Relaxed structures from a DFT study of the aqueous equilibrium [Zn(C2H6O7P2)(H2O)4] ⇌ [Zn(C2H5O7P2)(H2O)4]⁻ + H⁺; ligand, in any protonation state: 1-hydroxyethane-1,1-diphosphonate

They can include metastable forms and fragments. Learned potentials proposed many of the starting structures.

A dissolved species (2 C, 14 H, 11 O, 2 P and 1 Zn atoms, singlet), relaxed in B3LYP-D4 in a continuum of water:
30
pbc="F F F"
Zn 1.48 1.011 1.17
O 1.354 -0.669 0.143
P 0.76 -0.989 -1.227
O 0.451 0.397 -1.992
O 1.595 -1.85 -2.111
C -0.916 -1.738 -0.93
C -1.577 -2.087 -2.263
O -0.726 -2.96 -0.204
P -1.957 -0.583 0.087
O -1.745 0.821 -0.443
O -1.676 -0.852 1.538
O -3.487 -1.027 -0.141
H -0.92 -2.748 -2.847
H -1.774 -1.182 -2.854
H -2.529 -2.606 -2.084
O 3.061 1.453 2.395
O -0.064 2.363 0.909
O 2.571 1.936 -0.443
O 0.452 0.111 2.763
H 2.085 1.737 -1.265
H 2.864 1.564 3.34
H 0.163 0.727 3.453
H 0.183 3.112 0.344
H -0.785 1.874 0.414
H 3.62 2.207 2.142
H -0.385 -0.268 2.361
H -0.334 0.838 -1.578
H -3.869 -0.751 -0.992
H -0.529 -2.744 0.723
H 2.633 2.904 -0.406

A dissolved species (2 C, 16 H, 12 O, 2 P and 1 Zn atoms, singlet), relaxed in B3LYP-D4 in a continuum of water:
33
pbc="F F F"
Zn 1.048 -1.394 0.798
O -0.645 -0.752 -0.204
P -1.555 0.4 0.207
O -2.98 0.159 -0.491
O -1.682 0.62 1.689
C -0.996 1.994 -0.574
C -2.185 2.84 -1.043
O -0.237 2.708 0.411
P 0.191 1.676 -1.982
O 1.532 1.279 -1.396
O 0.169 2.812 -2.952
O -0.45 0.396 -2.733
H -1.818 3.829 -1.352
H -2.907 2.973 -0.223
H -2.703 2.376 -1.893
O 0.37 -3.406 0.492
O 2.733 -2.253 1.815
O 1.862 0.551 1.13
O 0.057 -1.198 2.686
O 2.16 -1.313 -1.031
H -3.294 -0.761 -0.44
H -0.721 2.671 1.253
H -0.464 -0.378 -2.129
H -0.339 -3.463 -0.169
H 1.049 -4.035 0.198
H 3.459 -2.495 1.217
H 2.536 -3.062 2.314
H 1.328 1.07 1.753
H 1.75 1.01 0.252
H -0.664 -0.538 2.502
H -0.394 -2.009 2.97
H 1.809 -1.912 -1.708
H 1.98 -0.393 -1.365

A dissolved species (2 C, 12 H, 10 O, 2 P and 1 Zn atoms, singlet), relaxed in B3LYP-D4 in a continuum of water:
27
pbc="F F F"
Zn -1.187 -0.481 -1.163
O 0.729 -1.123 -0.688
P 1.125 -0.969 0.766
O 0.172 -1.569 1.77
O 2.593 -1.589 0.883
C 1.288 0.836 1.116
C 2.128 1.54 0.048
O 1.896 0.93 2.409
P -0.419 1.566 1.182
O -1.126 1.203 -0.123
O -0.377 3.017 1.521
O -1.118 0.783 2.401
H 1.637 1.504 -0.934
H 2.27 2.594 0.329
H 3.117 1.063 -0.033
O -0.541 -0.379 -3.124
O -1.988 -1.934 0.12
O -3.158 -0.186 -1.879
H 2.918 -1.699 1.793
H 2.056 1.866 2.611
H -0.887 -0.178 2.379
H 0.271 -0.878 -3.311
H -1.176 -0.621 -3.818
H -2.085 -2.816 -0.273
H -1.312 -2.025 0.837
H -3.25 0.515 -2.546
H -3.576 -0.97 -2.272

A dissolved species (2 C, 14 H, 11 O, 2 P and 1 Zn atoms, singlet), relaxed in B3LYP-D4 in a continuum of water:
30
pbc="F F F"
Zn 1.497 1.057 1.096
O 1.39 -0.627 0.071
P 0.805 -0.959 -1.3
O 0.514 0.427 -2.077
O 1.64 -1.835 -2.168
C -0.88 -1.689 -1.008
C -1.533 -2.054 -2.34
O -0.706 -2.899 -0.259
P -1.917 -0.505 -0.02
O -1.688 0.888 -0.567
O -1.643 -0.76 1.437
O -3.453 -0.847 -0.353
H -0.878 -2.73 -2.907
H -1.718 -1.156 -2.947
H -2.492 -2.559 -2.16
O 3.084 1.553 2.287
O -0.063 2.402 0.871
O 2.488 1.995 -0.564
O 0.52 0.099 2.7
H 1.983 1.73 -1.357
H 2.908 1.638 3.238
H 0.252 0.683 3.426
H -0.765 1.92 0.343
H -0.482 2.624 1.718
H 3.597 2.339 2.034
H -0.328 -0.247 2.294
H -0.284 0.867 -1.683
H -3.784 -1.653 0.08
H -0.531 -2.667 0.669
H 2.466 2.965 -0.554

A dissolved species (2 C, 14 H, 11 O, 2 P and 1 Zn atoms, singlet), relaxed in B3LYP-D4 in a continuum of water:
30
pbc="F F F"
Zn 0.336 1.366 -0.89
O -0.349 0.907 1.033
P -1.479 -0.092 1.185
O -2.667 0.078 0.279
O -2.037 -0.032 2.69
C -0.83 -1.81 0.921
C -0.277 -2.433 2.203
O -1.922 -2.629 0.48
P 0.475 -1.814 -0.418
O 0.235 -0.658 -1.372
O 1.853 -1.406 0.346
O 0.583 -3.184 -0.996
H -1.094 -2.574 2.924
H 0.488 -1.791 2.66
H 0.172 -3.414 1.988
O 2.349 1.237 -0.147
O 1.038 1.758 -2.89
O 0.445 3.467 -0.472
O -1.663 1.722 -1.581
H -1.355 0.048 3.379
H -2.493 -2.094 -0.098
H 2.298 -2.13 0.818
H 2.446 0.293 0.109
H 3.017 1.392 -0.834
H 1.729 2.438 -2.954
H 1.416 0.968 -3.309
H 1.345 3.832 -0.466
H -0.052 4.019 -1.097
H -2.213 1.128 -1.003
H -1.796 1.408 -2.489

A dissolved species (2 C, 12 H, 10 O, 2 P and 1 Zn atoms, singlet), relaxed in B3LYP-D4 in a continuum of water:
27
pbc="F F F"
Zn -1.695 -0.063 0.88
O 2.603 -1.219 1.472
P 1.326 -0.943 0.76
O 0.182 -0.346 1.565
O 0.698 -2.312 0.147
C 1.613 0.093 -0.774
C 2.872 0.944 -0.611
O 1.832 -0.771 -1.897
P 0.164 1.197 -1.143
O -1.122 0.382 -1.015
O 0.365 1.601 -2.682
O 0.216 2.462 -0.339
H 3.748 0.289 -0.509
H 3.012 1.588 -1.492
H 2.804 1.582 0.281
O -2.012 -2.123 0.45
O -1.755 1.999 1.404
O -3.43 -0.206 1.977
H -3.997 0.583 1.998
H -1.541 2.172 2.335
H -1.127 -2.472 0.205
H 1.125 -1.435 -1.944
H -1.007 2.378 0.869
H 0.377 0.849 -3.3
H -2.583 -2.279 -0.32
H 1.346 -2.991 -0.108
H -4.013 -0.959 1.787

A dissolved species (2 C, 14 H, 11 O, 2 P and 1 Zn atoms, singlet), relaxed in B3LYP-D4 in a continuum of water:
30
pbc="F F F"
Zn 0.524 -1.625 -0.383
O -0.902 -0.792 0.892
P -0.535 0.5 1.598
O 0.798 0.528 2.291
O -1.736 0.749 2.643
C -0.674 1.923 0.412
C 0.015 3.163 0.988
O -2.059 2.186 0.143
P 0.074 1.462 -1.234
O 1.024 0.298 -1.043
O -1.17 0.817 -2.056
O 0.591 2.677 -1.925
H -0.159 4.022 0.325
H 1.097 3.009 1.09
H -0.396 3.396 1.983
O 2.024 -1.556 1.153
O 2.012 -2.408 -1.723
O -1.018 -1.904 -1.853
O 0.131 -3.648 0.221
H -0.814 -3.869 0.242
H 2.153 -1.84 -2.498
H -1.274 -0.988 -2.101
H 2.898 -1.337 0.794
H -2.463 2.567 0.939
H 1.807 -3.287 -2.084
H -1.556 1.447 3.296
H -1.901 1.429 -2.244
H -0.694 -2.315 -2.67
H 0.458 -3.841 1.114
H 1.744 -0.767 1.691

A dissolved species (2 C, 14 H, 11 O, 2 P and 1 Zn atoms, singlet), relaxed in B3LYP-D4 in a continuum of water:
30
pbc="F F F"
Zn 0.406 -1.633 -0.379
O -1.011 -0.756 0.872
P -0.618 0.523 1.587
O 0.704 0.508 2.304
O -1.829 0.806 2.611
C -0.691 1.953 0.403
C 0.031 3.168 0.992
O -2.061 2.263 0.112
P 0.065 1.47 -1.233
O 0.975 0.276 -1.033
O -1.189 0.867 -2.073
O 0.631 2.669 -1.914
H -0.105 4.033 0.329
H 1.106 2.976 1.108
H -0.386 3.412 1.982
O 1.882 -1.609 1.185
O 1.852 -2.481 -1.736
O -1.098 -1.859 -1.888
O -0.101 -3.618 0.261
H 0.606 -4.055 0.763
H 2.474 -3.102 -1.322
H -1.33 -0.936 -2.133
H 2.766 -1.406 0.841
H -2.467 2.653 0.903
H 2.408 -1.796 -2.143
H -1.636 1.491 3.275
H -1.914 1.494 -2.238
H -0.758 -2.266 -2.7
H -0.324 -4.233 -0.457
H 1.612 -0.815 1.722

A dissolved species (2 C, 16 H, 12 O, 2 P and 1 Zn atoms, singlet), relaxed in B3LYP-D4 in a continuum of water:
33
pbc="F F F"
Zn -0.408 1.843 -0.432
O 0.882 0.288 -0.709
P 1.737 -0.611 0.163
O 3.178 -0.746 -0.196
O 1.644 -0.085 1.69
C 0.887 -2.253 0.202
C 0.978 -2.925 -1.169
O 1.564 -3.02 1.209
P -0.877 -2.016 0.734
O -1.34 -3.491 1.197
O -0.863 -1.092 1.94
O -1.764 -1.653 -0.421
H 0.459 -3.896 -1.147
H 2.033 -3.099 -1.431
H 0.517 -2.303 -1.948
O 0.431 2.656 -2.245
O -1.532 1.388 1.318
O -1.535 3.681 -0.439
O -1.903 0.772 -1.505
O 1.081 2.705 0.895
H 1.256 2.191 -2.458
H 0.746 -0.299 2.054
H 1.298 -3.95 1.124
H -0.978 -3.772 2.055
H -1.869 -0.159 -1.141
H 0.664 3.599 -2.23
H -1.343 0.451 1.61
H -2.486 1.413 1.143
H -1.083 4.449 -0.824
H -1.818 3.969 0.445
H -1.694 0.693 -2.448
H 1.436 1.957 1.414
H 0.704 3.314 1.55

A dissolved species (2 C, 12 H, 10 O, 2 P and 1 Zn atoms, singlet), relaxed in B3LYP-D4 in a continuum of water:
27
pbc="F F F"
Zn -0.421 0.98 1.521
O 0.553 -0.808 1.517
P 1.37 -1.419 0.392
O 1.131 -3.013 0.428
O 2.84 -1.187 0.367
C 0.623 -0.878 -1.214
C 1.239 -1.634 -2.392
O -0.786 -1.178 -1.109
P 0.841 0.959 -1.43
O 0.414 1.662 -0.148
O 2.187 1.288 -1.974
O -0.242 1.319 -2.573
H 2.323 -1.47 -2.443
H 0.79 -1.291 -3.337
H 1.047 -2.711 -2.285
O -2.151 -0.018 0.935
O 0.278 1.293 3.437
O -1.456 2.818 1.796
H -0.276 1.792 4.06
H -2.175 2.808 2.449
H -1.828 -0.509 0.137
H -1.161 1.357 -2.256
H -1.194 -1.102 -1.988
H -1.854 3.159 0.978
H 0.21 -3.273 0.604
H 0.561 0.49 3.905
H -2.861 0.567 0.624

A dissolved species with 12 outer waters (2 C, 38 H, 23 O, 2 P and 1 Zn atoms, singlet), relaxed in B3LYP-D4 in a continuum of water:
66
pbc="F F F"
Zn 0.125 1.277 -0.695
O -0.468 0.706 1.234
P -1.566 -0.307 1.505
O -2.887 -0.028 0.821
O -1.818 -0.42 3.057
C -1.053 -1.995 0.884
C -0.758 -2.965 2.03
O -2.154 -2.507 0.101
P 0.395 -1.906 -0.269
O 0.198 -0.743 -1.229
O 1.644 -1.511 0.643
O 0.576 -3.25 -0.912
H -1.655 -3.092 2.651
H 0.056 -2.591 2.665
H -0.466 -3.945 1.627
O 2.181 1.107 0.008
O 0.776 1.828 -2.689
O 0.053 3.302 -0.195
O -1.959 1.334 -1.369
H -1.006 -0.324 3.665
H -2.836 -1.805 0.084
H 2.116 -2.254 1.153
H 2.251 0.162 0.268
H 2.8 1.252 -0.754
H 0.305 2.598 -3.045
H 0.587 1.065 -3.307
H 0.903 3.806 -0.286
H -0.629 3.769 -0.732
H -2.473 0.919 -0.635
H -2.141 0.764 -2.161
O 1.713 -5.325 0.373
H 1.274 -4.607 -0.155
H 2.315 -5.766 -0.245
O 2.437 4.605 -0.218
H 2.781 4.104 0.559
H 2.993 4.321 -0.96
O -2.143 4.062 -1.653
H -2.24 3.08 -1.67
H -1.997 4.319 -2.575
O 0.606 2.257 3.238
H 0.191 1.787 2.477
H 1.488 2.525 2.9
O -2.478 -0.286 -3.494
H -3.276 -0.126 -4.019
H -2.524 -1.234 -3.199
O 2.836 -3.42 1.937
H 3.797 -3.384 1.817
H 2.534 -4.212 1.419
O 2.982 2.895 1.884
H 2.779 2.156 1.256
H 3.861 2.704 2.245
O 0.262 -0.47 -3.931
H -0.708 -0.386 -4.057
H 0.321 -0.801 -3.004
O -2.37 -2.863 -2.649
H -2.191 -2.805 -1.683
H -1.557 -3.234 -3.025
O 0.267 -0.063 4.562
H 0.037 0.07 5.494
H 0.519 0.835 4.215
O 3.507 1.713 -2.267
H 2.603 1.91 -2.598
H 3.96 2.57 -2.229
O -5.277 -0.544 2.077
H -4.428 -0.351 1.614
H -5.965 -0.282 1.448

A dissolved species with 12 outer waters (2 C, 38 H, 23 O, 2 P and 1 Zn atoms, singlet), relaxed in B3LYP-D4 in a continuum of water:
66
pbc="F F F"
Zn 1.375 1.5 0.683
O 0.991 -0.207 -0.241
P 0.106 -0.8 -1.313
O -0.324 0.323 -2.37
O 0.751 -1.931 -2.074
C -1.498 -1.379 -0.58
C -2.428 -1.818 -1.717
O -1.287 -2.52 0.248
P -2.279 0.003 0.392
O -2.098 1.283 -0.394
O -1.72 0.005 1.803
O -3.833 -0.334 0.447
H -1.919 -2.551 -2.357
H -2.74 -0.966 -2.336
H -3.324 -2.288 -1.291
O 3.168 1.872 1.604
O -0.219 2.783 0.831
O 2.032 2.549 -1.004
O 0.806 0.385 2.441
H 2.608 2.018 -1.623
H 3.146 1.895 2.574
H 0.859 0.838 3.296
H -0.931 2.351 0.289
H -0.62 2.798 1.737
H 3.564 2.732 1.296
H -0.165 0.221 2.267
H -0.92 0.978 -1.943
H -4.004 -1.225 0.888
H -0.584 -2.365 0.928
H 1.309 2.949 -1.56
O 3.924 4.082 0.3
H 3.596 4.918 0.664
H 3.216 3.767 -0.309
O 3.2 -1.401 -3.182
H 2.325 -1.617 -2.779
H 3.833 -1.97 -2.718
O -2.639 -1.701 3.776
H -2.274 -1.054 3.13
H -1.904 -2.338 3.937
O 0.181 3.686 -2.578
H -0.789 3.584 -2.402
H 0.329 4.642 -2.632
O 3.653 1.236 -2.663
H 4.571 1.307 -2.359
H 3.506 0.267 -2.821
O -3.9 -2.743 1.576
H -3.088 -3.01 1.1
H -3.553 -2.47 2.463
O -2.509 3.312 -2.15
H -2.933 4.066 -1.713
H -2.514 2.589 -1.481
O -0.566 -3.541 4.046
H -0.044 -3.48 4.86
H 0.029 -3.209 3.332
O 0.833 -2.439 1.979
H 1.446 -2.762 1.275
H 1.061 -1.504 2.149
O 2.292 -3.326 -0.184
H 2.201 -4.283 -0.306
H 1.759 -2.924 -0.907
O -0.082 -2.724 -4.583
H 0.677 -2.529 -5.152
H 0.201 -2.43 -3.686
O -1.601 2.426 3.156
H -2.434 2.922 3.174
H -1.829 1.552 2.765

A dissolved species (2 C, 13 H, 11 O, 2 P and 1 Zn atoms, charge -1, singlet), relaxed in B3LYP-D4 in a continuum of water:
29
pbc="F F F"
Zn 0.587 1.337 0.744
O 0.7 -0.723 1.112
P -0.527 -1.538 0.727
O -1.832 -1.059 1.302
O -0.322 -3.051 1.259
C -0.575 -1.725 -1.108
C -1.887 -2.369 -1.546
O 0.515 -2.611 -1.447
P -0.246 -0.073 -1.953
O -0.573 1.026 -0.917
O -1.1 0.029 -3.194
O 1.269 -0.141 -2.223
H -2.739 -1.713 -1.322
H -1.866 -2.554 -2.63
H -2.042 -3.329 -1.029
O -1.163 1.437 2.037
O 2.423 1.234 -0.353
O 0.486 3.482 0.437
O 1.757 1.81 2.499
H 0.445 -3.491 0.854
H 1.244 -2.027 -1.741
H -1.584 0.554 1.851
H -1.797 2.101 1.726
H 2.694 2.1 -0.696
H 2.095 0.707 -1.154
H 0.22 3.992 1.22
H -0.161 3.712 -0.249
H 1.345 1.486 3.316
H 2.635 1.396 2.478

A dissolved species (2 C, 11 H, 10 O, 2 P and 1 Zn atoms, charge -1, singlet), relaxed in B3LYP-D4 in a continuum of water:
26
pbc="F F F"
Zn 0.974 -1.193 1.057
O -0.592 -1.393 -0.219
P -0.559 -0.436 -1.412
O 0.684 -0.505 -2.254
O -1.798 -0.799 -2.375
C -0.932 1.275 -0.83
C -0.723 2.271 -1.968
O -2.329 1.272 -0.465
P 0.049 1.726 0.721
O 1.262 0.76 0.792
O 0.481 3.167 0.635
O -0.957 1.412 1.842
H -1.313 1.983 -2.852
H 0.335 2.319 -2.257
H -1.041 3.273 -1.645
O 2.342 -1.733 -0.526
O 2.001 -2.589 2.172
O -0.246 -0.898 2.773
H -2.664 -0.684 -1.944
H -2.346 1.194 0.511
H 3.209 -1.309 -0.432
H 1.906 -1.294 -1.305
H 1.532 -2.945 2.944
H 2.356 -3.354 1.689
H -0.988 -1.52 2.825
H -0.643 -0.001 2.522

A dissolved species (2 C, 9 H, 9 O, 2 P and 1 Zn atoms, charge -1, singlet), relaxed in B3LYP-D4 in a continuum of water:
23
pbc="F F F"
Zn -1.44 0.681 -0.939
O 0.439 1.206 -1.112
P 1.545 0.893 -0.091
O 1.286 1.75 1.239
O 2.933 1.148 -0.574
C 1.283 -0.849 0.464
C 1.514 -1.819 -0.699
O 2.248 -1.072 1.509
P -0.426 -1.061 1.199
O -1.401 -1.041 -0.017
O -0.673 0.187 2.072
O -0.431 -2.373 1.936
H 1.338 -2.854 -0.365
H 0.837 -1.608 -1.538
H 2.552 -1.74 -1.055
O -2.461 0.888 -2.641
O -2.242 1.748 0.627
H -2.281 1.699 -3.148
H -1.741 1.284 1.363
H 2.022 -1.911 1.945
H -1.987 2.684 0.665
H 0.514 1.343 1.734
H -3.429 0.821 -2.575

A dissolved species (2 C, 13 H, 11 O, 2 P and 1 Zn atoms, charge -1, singlet), relaxed in B3LYP-D4 in a continuum of water:
29
pbc="F F F"
Zn 1.314 -0.566 0.722
O 0.996 0.94 -0.695
P -0.314 1.708 -0.578
O -0.591 2.315 0.771
O -0.283 2.934 -1.63
C -1.694 0.647 -1.188
C -3.041 1.298 -0.888
O -1.528 0.559 -2.62
P -1.548 -1.099 -0.494
O -0.69 -0.996 0.787
O -2.93 -1.644 -0.224
O -0.781 -1.831 -1.612
H -3.215 1.356 0.195
H -3.083 2.317 -1.302
H -3.848 0.703 -1.338
O 3.434 -0.157 0.759
O 1.7 -2.096 2.218
O 1.119 0.924 2.301
O 1.696 -1.956 -0.86
H -0.23 2.635 -2.555
H -1.073 -0.293 -2.779
H 3.732 0.241 1.594
H 3.99 -0.944 0.64
H 0.87 -2.447 2.579
H 2.202 -1.786 2.989
H 0.449 1.54 1.896
H 0.692 0.554 3.089
H 0.76 -2.007 -1.247
H 1.895 -2.846 -0.531

A dissolved species with 12 outer waters (2 C, 37 H, 23 O, 2 P and 1 Zn atoms, charge -1, singlet), relaxed in B3LYP-D4 in a continuum of water:
65
pbc="F F F"
Zn 0.774 0.684 0.761
O 0.962 -1.394 1.186
P -0.234 -2.3 0.931
O -1.536 -1.838 1.539
O 0.066 -3.741 1.579
C -0.354 -2.63 -0.878
C -1.668 -3.327 -1.218
O 0.739 -3.516 -1.191
P -0.099 -1.038 -1.831
O -0.41 0.12 -0.867
O -1.027 -1.032 -3.035
O 1.394 -1.083 -2.194
H -2.524 -2.672 -1.014
H -1.678 -3.595 -2.284
H -1.782 -4.246 -0.623
O -0.953 0.852 2.017
O 2.605 0.445 -0.421
O 0.71 2.719 0.161
O 1.901 1.2 2.509
H 0.858 -4.17 1.211
H 1.456 -2.956 -1.545
H -1.309 -0.063 1.997
H -1.682 1.399 1.625
H 2.813 1.271 -0.885
H 2.277 -0.184 -1.132
H 0.675 3.3 0.957
H -0.105 2.878 -0.374
H 1.608 0.622 3.269
H 2.849 0.974 2.369
O -1.216 -1.738 4.316
H -1.907 -1.16 4.675
H -1.419 -1.807 3.355
O -3.751 -0.589 0.31
H -2.956 -1.056 0.647
H -3.625 -0.509 -0.664
O -3.483 -0.101 -2.423
H -3.364 0.861 -2.39
H -2.586 -0.448 -2.675
O 1.299 -0.52 4.497
H 0.405 -0.931 4.426
H 1.912 -1.175 4.093
O 2.231 0.811 -3.981
H 2.448 1.586 -3.441
H 1.958 0.119 -3.326
O -1.794 3.007 -4.048
H -1.264 2.246 -4.41
H -1.33 3.803 -4.348
O 0.95 3.792 2.674
H 1.634 4.465 2.802
H 1.408 2.928 2.788
O 2.988 -2.086 2.872
H 3.641 -1.409 2.606
H 2.255 -1.939 2.227
O -1.539 2.496 -1.362
H -1.637 2.735 -2.315
H -1.201 1.564 -1.343
O -0.415 0.843 -4.914
H -0.695 0.146 -4.268
H 0.538 0.957 -4.7
O 4.32 0.156 1.716
H 3.903 0.17 0.825
H 5.186 0.579 1.618
O -3.103 2.056 0.857
H -3.438 1.143 0.68
H -2.68 2.323 0.008
